Relaxed structures from a DFT study of HBr adsorbed on AlN(0001), with NH2 on three in four of the top Al atoms and NH3 on the rest

They can include metastable forms and reference structures, such as a clean host or a free molecule. Learned potentials proposed many of the starting structures, and made any amorphous part.

A slab (Al48BrH37N60), relaxed in r2SCAN+rVV10 with the first 57 atoms held:
146
Lattice="10.7517 0 0 -5.3759 9.3113 0 0 0 29" pbc="T T F"
H 1.787 0.009 5
H -0.886 1.552 5
H 1.786 3.095 5
H 7.163 3.113 5
H 4.49 4.656 5
H 1.787 6.216 5
H 7.163 6.199 5
H -0.885 7.759 5
H 1.787 9.303 5
N 7.169 0.002 6.022
N 4.48 1.552 6.023
N 9.854 1.552 6.022
N 1.793 3.106 6.022
N 7.169 3.103 6.022
N -0.896 4.656 6.023
N 4.478 4.656 6.022
N -3.583 6.209 6.023
N 1.793 6.206 6.022
N -0.897 7.76 6.023
N 4.48 7.759 6.023
N -3.583 9.31 6.023
Al 3.621 0.063 6.587
Al 0.896 1.552 6.617
Al 6.199 1.552 6.587
Al 3.62 3.041 6.587
Al -1.755 3.167 6.587
Al 0.823 4.656 6.587
Al 6.272 4.656 6.617
Al -1.755 6.144 6.587
Al 3.62 6.271 6.587
Al 0.896 7.76 6.617
Al 6.199 7.759 6.587
Al 3.621 9.248 6.587
N 3.584 0 8.482
N 8.96 0 8.482
N 0.896 1.552 8.482
N 6.272 1.552 8.482
N -1.792 3.104 8.482
N 3.584 3.104 8.482
N 0.896 4.656 8.482
N 6.272 4.656 8.482
N -1.792 6.207 8.482
N 3.584 6.207 8.482
N -4.48 7.759 8.482
N 0.896 7.759 8.482
Al 1.792 0 9.07
Al 7.168 0 9.07
Al -0.896 1.552 9.07
Al 4.48 1.552 9.07
Al 1.792 3.104 9.07
Al 7.168 3.104 9.07
Al -0.896 4.656 9.07
Al 4.48 4.656 9.07
Al -3.584 6.207 9.07
Al 1.792 6.207 9.07
Al -0.896 7.759 9.07
Al 4.48 7.759 9.07
N 1.79 0.002 10.944
N 7.162 3.107 10.948
N 7.163 6.203 10.947
N -0.888 7.761 10.949
N -0.893 1.552 10.953
N 4.48 1.551 10.956
N 1.792 3.103 10.951
N -0.894 4.659 10.953
N 4.481 4.654 10.954
N 1.792 6.211 10.954
N 4.479 7.756 10.958
N 1.792 9.304 10.95
Al 8.953 3.109 11.549
Al 6.277 1.547 11.561
Al 0.903 1.551 11.568
Al 3.583 3.105 11.569
Al 0.901 4.659 11.567
Al 6.267 4.656 11.583
Al -1.797 6.216 11.555
Al 3.582 6.201 11.578
Al -4.475 7.76 11.563
Al 0.898 7.757 11.592
Al -1.795 9.306 11.561
Al 3.581 9.308 11.559
N 8.966 0.004 13.447
N 6.28 1.541 13.437
N 0.897 1.554 13.445
N 8.954 3.112 13.429
N -1.8 6.218 13.428
N -4.472 7.763 13.44
N -1.803 9.306 13.438
N 3.579 3.094 13.457
N 0.894 4.658 13.452
N 6.266 4.653 13.462
N 3.587 6.202 13.465
N 0.901 7.756 13.475
Al 4.486 1.536 13.987
Al -0.898 1.557 13.984
Al -0.905 4.672 13.979
Al 4.49 7.766 14.01
Al 1.783 0.006 14.085
Al 7.174 0 14.104
Al 1.786 3.103 14.07
Al 7.158 3.098 14.068
Al 4.482 4.641 14.099
Al 1.797 6.207 14.104
Al 7.162 6.206 14.066
Al -0.898 7.761 14.07
N 1.81 0.067 15.931
N 4.519 1.435 15.922
N -0.912 1.821 15.88
N 1.608 3.129 15.916
N 7.208 3.118 15.925
N 4.482 4.456 15.937
N -1.006 4.801 15.919
N 1.832 6.234 15.945
N 7.04 6.195 15.913
N 4.539 7.641 15.921
N -0.896 7.662 15.925
N 1.739 9.284 15.949
H -0.04 2.373 16.059
H 9.051 2.417 16.144
H -1.001 5.828 16.141
H 5.381 7.062 16.136
H 5.361 0.893 16.2
H 3.663 0.957 16.245
H -1.887 4.379 16.246
H 3.698 7.146 16.224
H 4.585 2.377 16.316
H 6.351 3.564 16.252
H 1.688 4.049 16.33
H 7.015 5.274 16.331
H -0.09 8.12 16.339
H 1.828 8.315 16.254
H 7.181 2.217 16.39
H 3.629 4.118 16.36
H -0.231 4.357 16.403
H -1.687 8.117 16.368
H -3.676 8.497 16.418
H 1.194 0.675 16.456
H 2.037 2.458 16.538
H 2.516 5.741 16.498
H 1.036 6.452 16.527
H -3.014 6.692 16.451
H 7.773 0.447 16.56
H 9.853 1.091 16.636
H 4.911 5.116 16.569
H 4.597 8.437 16.586
Br 9.886 0.174 18.549

A slab (Al48BrH37N60), relaxed in r2SCAN+rVV10 with the first 57 atoms held:
146
Lattice="10.7517 0 0 -5.3759 9.3113 0 0 0 29" pbc="T T F"
H 1.787 0.009 5
H -0.886 1.552 5
H 1.786 3.095 5
H 7.163 3.113 5
H 4.49 4.656 5
H 1.787 6.216 5
H 7.163 6.199 5
H -0.885 7.759 5
H 1.787 9.303 5
N 7.169 0.002 6.022
N 4.48 1.552 6.023
N 9.854 1.552 6.022
N 1.793 3.106 6.022
N 7.169 3.103 6.022
N -0.896 4.656 6.023
N 4.478 4.656 6.022
N -3.583 6.209 6.023
N 1.793 6.206 6.022
N -0.897 7.76 6.023
N 4.48 7.759 6.023
N -3.583 9.31 6.023
Al 3.621 0.063 6.587
Al 0.896 1.552 6.617
Al 6.199 1.552 6.587
Al 3.62 3.041 6.587
Al -1.755 3.167 6.587
Al 0.823 4.656 6.587
Al 6.272 4.656 6.617
Al -1.755 6.144 6.587
Al 3.62 6.271 6.587
Al 0.896 7.76 6.617
Al 6.199 7.759 6.587
Al 3.621 9.248 6.587
N 3.584 0 8.482
N 8.96 0 8.482
N 0.896 1.552 8.482
N 6.272 1.552 8.482
N -1.792 3.104 8.482
N 3.584 3.104 8.482
N 0.896 4.656 8.482
N 6.272 4.656 8.482
N -1.792 6.207 8.482
N 3.584 6.207 8.482
N -4.48 7.759 8.482
N 0.896 7.759 8.482
Al 1.792 0 9.07
Al 7.168 0 9.07
Al -0.896 1.552 9.07
Al 4.48 1.552 9.07
Al 1.792 3.104 9.07
Al 7.168 3.104 9.07
Al -0.896 4.656 9.07
Al 4.48 4.656 9.07
Al -3.584 6.207 9.07
Al 1.792 6.207 9.07
Al -0.896 7.759 9.07
Al 4.48 7.759 9.07
N 1.787 0.006 10.949
N 7.167 6.205 10.944
N -0.889 7.758 10.947
N 1.792 9.305 10.948
N -0.889 1.556 10.95
N 4.477 1.552 10.953
N 1.79 3.103 10.954
N 7.167 3.107 10.953
N -0.892 4.657 10.958
N 4.481 4.656 10.951
N 1.793 6.21 10.954
N 4.481 7.76 10.956
Al 6.272 1.544 11.549
Al 8.962 0.008 11.561
Al 0.897 1.555 11.592
Al -1.787 3.103 11.559
Al 3.579 3.107 11.567
Al 0.903 4.658 11.578
Al 6.27 4.663 11.568
Al -1.794 6.212 11.563
Al 3.583 6.207 11.57
Al -4.473 7.76 11.561
Al 0.899 7.756 11.582
Al -1.796 9.303 11.554
N 8.967 0.013 13.438
N 6.269 1.543 13.429
N 8.954 3.108 13.447
N 6.271 4.656 13.446
N -1.798 6.213 13.44
N -4.468 7.754 13.438
N -1.796 9.3 13.428
N 0.897 1.558 13.475
N 3.584 3.102 13.452
N 0.9 4.663 13.465
N 3.595 6.209 13.457
N 0.902 7.757 13.461
Al 4.472 1.538 13.978
Al 7.165 3.101 13.985
Al -0.905 4.662 14.01
Al 4.492 7.773 13.988
Al -0.898 1.559 14.104
Al 1.791 3.11 14.103
Al 4.485 4.652 14.072
Al 1.805 6.218 14.1
Al 7.168 6.198 14.084
Al -0.89 7.757 14.065
Al -3.583 9.31 14.07
Al 1.803 9.307 14.067
N 7.137 0.028 15.925
N 1.878 0.054 15.926
N 4.412 1.387 15.918
N -0.844 1.525 15.95
N 6.944 2.958 15.88
N 1.75 3.129 15.944
N 4.553 4.487 15.916
N -0.821 4.769 15.921
N 7.1 6.195 15.931
N 1.966 6.312 15.937
N -0.819 7.658 15.912
N 4.563 7.853 15.923
H 3.519 0.879 16.141
H 6.823 1.977 16.146
H 6.029 3.437 16.058
H -0.74 5.788 16.135
H 5.217 0.834 16.245
H 0.027 4.288 16.226
H 5.405 7.35 16.245
H 4.613 8.853 16.201
H 1.078 0.525 16.337
H -0.049 2.087 16.253
H 3.718 4.096 16.335
H 3.716 7.441 16.319
H -0.007 8.095 16.329
H 1.805 8.374 16.25
H 7.93 0.457 16.39
H 4.41 2.28 16.401
H 2.69 5.746 16.358
H -2.834 6.549 16.414
H -3.496 8.455 16.374
H 1.965 2.334 16.528
H 1.843 3.971 16.491
H 4.926 5.191 16.539
H 6.893 5.357 16.458
H -1.596 8.016 16.45
H 9.168 1.857 16.559
H 7.566 3.337 16.637
H -1.542 4.425 16.585
H 1.182 6.348 16.572
Br 8.328 3.848 18.55

A slab (Al48BrH37N60), relaxed in r2SCAN+rVV10 with the first 57 atoms held:
146
Lattice="10.7517 0 0 -5.3759 9.3113 0 0 0 29" pbc="T T F"
H 1.787 0.009 5
H -0.886 1.552 5
H 1.786 3.095 5
H 7.163 3.113 5
H 4.49 4.656 5
H 1.787 6.216 5
H 7.163 6.199 5
H -0.885 7.759 5
H 1.787 9.303 5
N 7.169 0.002 6.022
N 4.48 1.552 6.023
N 9.854 1.552 6.022
N 1.793 3.106 6.022
N 7.169 3.103 6.022
N -0.896 4.656 6.023
N 4.478 4.656 6.022
N -3.583 6.209 6.023
N 1.793 6.206 6.022
N -0.897 7.76 6.023
N 4.48 7.759 6.023
N -3.583 9.31 6.023
Al 3.621 0.063 6.587
Al 0.896 1.552 6.617
Al 6.199 1.552 6.587
Al 3.62 3.041 6.587
Al -1.755 3.167 6.587
Al 0.823 4.656 6.587
Al 6.272 4.656 6.617
Al -1.755 6.144 6.587
Al 3.62 6.271 6.587
Al 0.896 7.76 6.617
Al 6.199 7.759 6.587
Al 3.621 9.248 6.587
N 3.584 0 8.482
N 8.96 0 8.482
N 0.896 1.552 8.482
N 6.272 1.552 8.482
N -1.792 3.104 8.482
N 3.584 3.104 8.482
N 0.896 4.656 8.482
N 6.272 4.656 8.482
N -1.792 6.207 8.482
N 3.584 6.207 8.482
N -4.48 7.759 8.482
N 0.896 7.759 8.482
Al 1.792 0 9.07
Al 7.168 0 9.07
Al -0.896 1.552 9.07
Al 4.48 1.552 9.07
Al 1.792 3.104 9.07
Al 7.168 3.104 9.07
Al -0.896 4.656 9.07
Al 4.48 4.656 9.07
Al -3.584 6.207 9.07
Al 1.792 6.207 9.07
Al -0.896 7.759 9.07
Al 4.48 7.759 9.07
N 1.79 0.007 10.945
N 7.162 6.203 10.945
N -0.89 7.757 10.945
N -0.892 1.549 10.952
N 4.48 1.554 10.957
N 1.786 3.103 10.951
N 7.169 3.109 10.951
N -0.894 4.654 10.958
N 4.484 4.652 10.951
N 1.794 6.212 10.951
N 4.478 7.759 10.958
N 1.788 9.31 10.952
Al 8.954 0.003 11.567
Al 0.895 1.554 11.583
Al 6.278 1.556 11.565
Al 3.576 3.107 11.566
Al 8.96 3.097 11.568
Al 0.903 4.661 11.568
Al 6.271 4.654 11.582
Al -1.798 6.211 11.553
Al 3.586 6.199 11.567
Al -4.473 7.763 11.553
Al 0.898 7.758 11.58
Al -1.793 9.304 11.552
N 6.275 1.564 13.449
N -1.804 6.211 13.427
N -4.469 7.768 13.428
N -1.789 9.299 13.426
N 0.895 1.554 13.463
N -1.783 3.095 13.453
N 3.564 3.1 13.451
N 0.902 4.675 13.453
N 6.271 4.654 13.461
N 3.598 6.193 13.452
N 0.897 7.758 13.458
N 3.573 9.307 13.452
Al 4.474 1.545 13.967
Al -0.899 4.665 13.971
Al 4.491 7.758 13.97
Al 1.803 0.005 14.064
Al 7.153 0.003 14.08
Al 9.857 1.537 14.092
Al 1.769 3.111 14.085
Al 7.178 3.113 14.091
Al 4.486 4.632 14.086
Al 1.81 6.226 14.086
Al 7.16 6.213 14.063
Al -0.898 7.749 14.061
N 1.885 0.103 15.924
N 7.008 0.058 15.928
N 9.903 1.392 15.937
N 4.428 1.468 15.896
N 1.586 3.168 15.929
N 7.3 3.213 15.934
N 4.537 4.444 15.927
N -0.935 4.754 15.902
N 7.042 6.229 15.924
N 1.959 6.366 15.928
N -0.842 7.634 15.919
N 4.593 7.753 15.901
H 1.036 0.563 16.247
H 5.218 0.889 16.207
H 3.528 1.023 16.175
H -1.834 4.369 16.217
H 7.066 5.26 16.239
H -0.862 5.76 16.17
H 5.431 7.192 16.171
H -0.009 8.131 16.232
H 4.705 8.727 16.211
H 4.523 2.417 16.269
H -0.162 4.196 16.273
H 3.728 7.357 16.276
H 7.232 0.933 16.379
H -0.309 2.082 16.446
H 7.979 2.653 16.427
H 1.793 4.042 16.392
H 3.685 4.188 16.405
H 2.613 5.754 16.394
H -2.927 6.66 16.401
H -1.596 8.095 16.414
H -3.499 8.522 16.405
H 2.037 8.593 16.439
H 9.088 1.125 16.466
H 1.909 2.403 16.506
H 6.451 3.299 16.478
H 5.059 5.09 16.503
H 1.145 6.491 16.515
Br 6.055 0.069 19.002
H 5.801 0.171 20.398

A slab (Al48BrH37N60), relaxed in r2SCAN+rVV10 with the first 57 atoms held:
146
Lattice="10.7517 0 0 -5.3759 9.3113 0 0 0 29" pbc="T T F"
H 1.787 0.009 5
H -0.886 1.552 5
H 1.786 3.095 5
H 7.163 3.113 5
H 4.49 4.656 5
H 1.787 6.216 5
H 7.163 6.199 5
H -0.885 7.759 5
H 1.787 9.303 5
N 7.169 0.002 6.022
N 4.48 1.552 6.023
N 9.854 1.552 6.022
N 1.793 3.106 6.022
N 7.169 3.103 6.022
N -0.896 4.656 6.023
N 4.478 4.656 6.022
N -3.583 6.209 6.023
N 1.793 6.206 6.022
N -0.897 7.76 6.023
N 4.48 7.759 6.023
N -3.583 9.31 6.023
Al 3.621 0.063 6.587
Al 0.896 1.552 6.617
Al 6.199 1.552 6.587
Al 3.62 3.041 6.587
Al -1.755 3.167 6.587
Al 0.823 4.656 6.587
Al 6.272 4.656 6.617
Al -1.755 6.144 6.587
Al 3.62 6.271 6.587
Al 0.896 7.76 6.617
Al 6.199 7.759 6.587
Al 3.621 9.248 6.587
N 3.584 0 8.482
N 8.96 0 8.482
N 0.896 1.552 8.482
N 6.272 1.552 8.482
N -1.792 3.104 8.482
N 3.584 3.104 8.482
N 0.896 4.656 8.482
N 6.272 4.656 8.482
N -1.792 6.207 8.482
N 3.584 6.207 8.482
N -4.48 7.759 8.482
N 0.896 7.759 8.482
Al 1.792 0 9.07
Al 7.168 0 9.07
Al -0.896 1.552 9.07
Al 4.48 1.552 9.07
Al 1.792 3.104 9.07
Al 7.168 3.104 9.07
Al -0.896 4.656 9.07
Al 4.48 4.656 9.07
Al -3.584 6.207 9.07
Al 1.792 6.207 9.07
Al -0.896 7.759 9.07
Al 4.48 7.759 9.07
N 1.793 0.006 10.95
N -0.89 1.553 10.947
N 7.164 3.11 10.949
N 1.79 6.21 10.949
N -0.896 7.756 10.948
N 4.477 1.553 10.957
N 1.787 3.103 10.952
N -0.897 4.656 10.958
N 4.484 4.653 10.952
N 7.163 6.203 10.951
N 4.483 7.757 10.954
N 1.788 9.309 10.951
Al 8.963 0.003 11.544
Al 0.899 1.553 11.584
Al 6.271 1.56 11.552
Al 3.576 3.109 11.573
Al 8.955 3.099 11.56
Al 0.898 4.657 11.569
Al 6.27 4.657 11.592
Al -1.8 6.211 11.569
Al 3.583 6.2 11.561
Al -4.469 7.763 11.563
Al 0.889 7.753 11.569
Al -1.792 9.305 11.569
N 8.958 0.001 13.423
N 6.276 1.555 13.438
N 8.953 3.094 13.438
N 3.586 6.204 13.441
N -4.469 7.774 13.443
N 0.894 7.761 13.445
N 0.895 1.551 13.462
N 3.571 3.103 13.455
N 0.893 4.668 13.454
N 6.269 4.654 13.474
N -1.806 6.208 13.45
N -1.78 9.301 13.45
Al 7.164 0.004 13.972
Al 4.484 1.548 13.992
Al -0.907 4.654 13.987
Al 4.487 7.758 13.962
Al 1.808 0.013 14.089
Al -0.894 1.551 14.063
Al 1.774 3.108 14.099
Al 7.17 3.104 14.094
Al 4.473 4.651 14.095
Al 1.798 6.215 14.08
Al 7.154 6.213 14.089
Al -0.89 7.744 14.094
N 1.937 0.139 15.922
N 9.857 1.43 15.924
N 4.404 1.659 15.901
N 1.6 3.216 15.932
N 7.213 3.182 15.945
N -0.974 4.577 15.915
N 4.486 4.569 15.934
N 6.991 6.273 15.931
N 1.9 6.384 15.921
N -0.828 7.568 15.919
N 4.554 7.788 15.899
N 1.96 9.211 15.881
H 3.436 1.39 16.13
H 4.532 2.653 16.142
H 2.016 8.179 16.057
H 8.233 0.297 16.172
H -0.197 3.978 16.226
H -1.882 4.155 16.195
H 5.386 7.232 16.166
H 4.631 8.765 16.226
H -0.027 1.835 16.267
H 6.368 3.645 16.274
H -0.861 5.519 16.3
H 3.727 7.353 16.305
H 9.148 1.976 16.401
H 1.739 4.112 16.377
H 1.038 6.503 16.441
H -3.492 7.119 16.415
H -1.687 7.255 16.35
H -2.705 8.953 16.411
H 7.26 2.353 16.526
H 3.681 4.302 16.48
H 5.075 5.192 16.47
H 7.242 5.478 16.503
H 2.555 5.828 16.451
H 6.664 0.212 16.617
H 1.16 0.265 16.553
H 4.968 1.135 16.598
H 1.907 2.484 16.555
H -0.387 8.178 16.608
Br 5.678 0.354 18.544

A slab (Al48BrH37N60), relaxed in r2SCAN+rVV10 with the first 57 atoms held:
146
Lattice="10.7517 0 0 -5.3759 9.3113 0 0 0 29" pbc="T T F"
H 1.787 0.009 5
H -0.886 1.552 5
H 1.786 3.095 5
H 7.163 3.113 5
H 4.49 4.656 5
H 1.787 6.216 5
H 7.163 6.199 5
H -0.885 7.759 5
H 1.787 9.303 5
N 7.169 0.002 6.022
N 4.48 1.552 6.023
N 9.854 1.552 6.022
N 1.793 3.106 6.022
N 7.169 3.103 6.022
N -0.896 4.656 6.023
N 4.478 4.656 6.022
N -3.583 6.209 6.023
N 1.793 6.206 6.022
N -0.897 7.76 6.023
N 4.48 7.759 6.023
N -3.583 9.31 6.023
Al 3.621 0.063 6.587
Al 0.896 1.552 6.617
Al 6.199 1.552 6.587
Al 3.62 3.041 6.587
Al -1.755 3.167 6.587
Al 0.823 4.656 6.587
Al 6.272 4.656 6.617
Al -1.755 6.144 6.587
Al 3.62 6.271 6.587
Al 0.896 7.76 6.617
Al 6.199 7.759 6.587
Al 3.621 9.248 6.587
N 3.584 0 8.482
N 8.96 0 8.482
N 0.896 1.552 8.482
N 6.272 1.552 8.482
N -1.792 3.104 8.482
N 3.584 3.104 8.482
N 0.896 4.656 8.482
N 6.272 4.656 8.482
N -1.792 6.207 8.482
N 3.584 6.207 8.482
N -4.48 7.759 8.482
N 0.896 7.759 8.482
Al 1.792 0 9.07
Al 7.168 0 9.07
Al -0.896 1.552 9.07
Al 4.48 1.552 9.07
Al 1.792 3.104 9.07
Al 7.168 3.104 9.07
Al -0.896 4.656 9.07
Al 4.48 4.656 9.07
Al -3.584 6.207 9.07
Al 1.792 6.207 9.07
Al -0.896 7.759 9.07
Al 4.48 7.759 9.07
N 1.79 0.004 10.943
N 1.788 3.104 10.949
N 7.161 6.201 10.947
N -0.888 7.757 10.943
N -0.894 1.55 10.957
N 4.48 1.556 10.957
N 7.164 3.107 10.952
N -0.895 4.656 10.955
N 4.481 4.654 10.955
N 1.796 6.212 10.953
N 4.478 7.758 10.954
N 1.789 9.309 10.952
Al 0.904 1.554 11.567
Al 6.275 1.552 11.568
Al 3.576 3.109 11.573
Al 8.954 3.106 11.557
Al 0.903 4.662 11.569
Al 6.267 4.654 11.587
Al -1.798 6.214 11.552
Al 3.587 6.204 11.58
Al -4.477 7.759 11.557
Al 0.899 7.757 11.583
Al -1.791 9.305 11.55
Al 3.579 9.305 11.562
N 0.9 1.554 13.446
N -1.792 3.105 13.446
N -1.804 6.216 13.423
N -4.474 7.763 13.43
N -1.792 9.3 13.419
N 6.27 1.551 13.454
N 3.56 3.1 13.46
N 6.267 4.649 13.467
N 0.897 4.672 13.451
N 3.601 6.209 13.468
N 0.901 7.758 13.46
N 3.579 9.31 13.451
Al 4.467 1.543 13.98
Al -0.882 1.554 13.987
Al -0.901 4.675 13.978
Al 4.497 7.771 14.021
Al 1.795 0.002 14.054
Al 7.151 0.001 14.092
Al 1.762 3.109 14.103
Al 7.165 3.102 14.091
Al 4.478 4.638 14.098
Al 1.806 6.22 14.094
Al 7.162 6.209 14.064
Al -0.896 7.755 14.061
N 1.896 0.036 15.883
N 7.195 0.013 15.937
N 4.367 1.429 15.909
N 9.631 1.55 15.889
N 1.538 3.156 15.921
N 7.18 3.209 15.94
N 4.46 4.435 15.934
N -0.996 4.766 15.91
N 7.021 6.199 15.909
N 1.927 6.316 15.933
N -0.832 7.629 15.913
H 8.789 0.949 16.044
N 4.594 7.691 15.956
H 3.449 0.963 16.133
H 5.419 7.062 16.136
H -1.374 2.468 16.231
H -1.907 4.402 16.226
H -0.922 5.779 16.165
H 5.108 0.829 16.261
H 4.443 2.351 16.338
H 6.258 3.511 16.258
H 3.602 4.071 16.331
H -0.231 4.224 16.319
H 7.01 5.252 16.276
H 3.736 7.245 16.292
H 0.02 8.056 16.263
H -3.514 8.444 16.338
H 1.66 4.032 16.407
H 2.588 5.706 16.392
H -1.581 8.075 16.429
H 2.006 8.447 16.409
H 1.304 0.573 16.51
H 1.117 6.422 16.527
H -3.04 6.676 16.473
H 6.923 0.704 16.616
H -0.455 1.212 16.621
H 1.613 2.411 16.599
H 7.466 2.477 16.57
H 4.87 5.089 16.586
H 4.767 8.489 16.584
Br 0.045 0.469 18.58

A slab (Al48BrH37N60), relaxed in r2SCAN+rVV10 with the first 57 atoms held:
146
Lattice="10.7517 0 0 -5.3759 9.3113 0 0 0 29" pbc="T T F"
H 1.787 0.009 5
H -0.886 1.552 5
H 1.786 3.095 5
H 7.163 3.113 5
H 4.49 4.656 5
H 1.787 6.216 5
H 7.163 6.199 5
H -0.885 7.759 5
H 1.787 9.303 5
N 7.169 0.002 6.022
N 4.48 1.552 6.023
N 9.854 1.552 6.022
N 1.793 3.106 6.022
N 7.169 3.103 6.022
N -0.896 4.656 6.023
N 4.478 4.656 6.022
N -3.583 6.209 6.023
N 1.793 6.206 6.022
N -0.897 7.76 6.023
N 4.48 7.759 6.023
N -3.583 9.31 6.023
Al 3.621 0.063 6.587
Al 0.896 1.552 6.617
Al 6.199 1.552 6.587
Al 3.62 3.041 6.587
Al -1.755 3.167 6.587
Al 0.823 4.656 6.587
Al 6.272 4.656 6.617
Al -1.755 6.144 6.587
Al 3.62 6.271 6.587
Al 0.896 7.76 6.617
Al 6.199 7.759 6.587
Al 3.621 9.248 6.587
N 3.584 0 8.482
N 8.96 0 8.482
N 0.896 1.552 8.482
N 6.272 1.552 8.482
N -1.792 3.104 8.482
N 3.584 3.104 8.482
N 0.896 4.656 8.482
N 6.272 4.656 8.482
N -1.792 6.207 8.482
N 3.584 6.207 8.482
N -4.48 7.759 8.482
N 0.896 7.759 8.482
Al 1.792 0 9.07
Al 7.168 0 9.07
Al -0.896 1.552 9.07
Al 4.48 1.552 9.07
Al 1.792 3.104 9.07
Al 7.168 3.104 9.07
Al -0.896 4.656 9.07
Al 4.48 4.656 9.07
Al -3.584 6.207 9.07
Al 1.792 6.207 9.07
Al -0.896 7.759 9.07
Al 4.48 7.759 9.07
N 1.791 0.007 10.945
N 7.162 6.202 10.946
N -0.889 7.757 10.946
N -0.893 1.549 10.952
N 4.481 1.554 10.958
N 1.787 3.103 10.951
N 7.169 3.108 10.952
N -0.895 4.654 10.958
N 4.484 4.651 10.951
N 1.794 6.213 10.951
N 4.478 7.758 10.957
N 1.787 9.31 10.951
Al 8.953 0.002 11.565
Al 0.896 1.553 11.579
Al 6.278 1.556 11.569
Al 3.576 3.107 11.568
Al 8.96 3.097 11.566
Al 0.903 4.662 11.567
Al 6.271 4.654 11.584
Al -1.798 6.212 11.553
Al 3.585 6.198 11.566
Al -4.473 7.762 11.552
Al 0.898 7.759 11.583
Al -1.792 9.304 11.553
N -1.805 6.212 13.428
N -4.47 7.768 13.426
N -1.789 9.299 13.428
N 3.571 9.307 13.449
N 0.898 1.553 13.457
N 6.275 1.564 13.454
N -1.783 3.096 13.451
N 3.564 3.099 13.453
N 0.901 4.675 13.452
N 6.271 4.654 13.463
N 3.597 6.192 13.451
N 0.898 7.759 13.462
Al 4.473 1.544 13.972
Al -0.9 4.666 13.97
Al 4.489 7.757 13.968
Al 1.801 0.004 14.061
Al 7.154 0.004 14.092
Al 9.862 1.537 14.077
Al 1.767 3.111 14.086
Al 7.18 3.112 14.093
Al 4.485 4.632 14.085
Al 1.81 6.225 14.086
Al 7.159 6.214 14.064
Al -0.897 7.75 14.063
N 1.871 0.108 15.921
N 7.007 0.059 15.935
N 9.878 1.377 15.925
N 4.411 1.468 15.903
N 1.569 3.167 15.926
N 7.284 3.223 15.938
N 4.527 4.444 15.929
N -0.946 4.755 15.901
N 7.034 6.235 15.924
N 1.947 6.362 15.928
N -0.852 7.637 15.924
N 4.58 7.754 15.896
H 1.023 0.578 16.235
H 5.192 0.881 16.22
H 3.502 1.03 16.171
H -1.844 4.364 16.212
H 7.059 5.269 16.246
H -0.878 5.76 16.172
H 5.416 7.196 16.174
H -0.025 8.144 16.238
H 4.687 8.728 16.206
H 4.509 2.417 16.274
H -0.17 4.2 16.273
H 3.712 7.363 16.27
H 7.142 0.927 16.432
H 8.998 1.128 16.354
H -0.419 2.114 16.449
H 6.418 3.343 16.449
H 1.775 4.036 16.398
H 3.667 4.188 16.392
H 2.594 5.753 16.407
H -2.94 6.671 16.406
H -1.617 8.099 16.402
H -3.525 8.533 16.411
H 1.859 2.396 16.512
H 7.924 2.65 16.465
H 5.03 5.105 16.506
H 1.126 6.491 16.503
H 1.981 8.594 16.48
Br 10.076 0.526 19.028
H 9.979 0.25 20.421
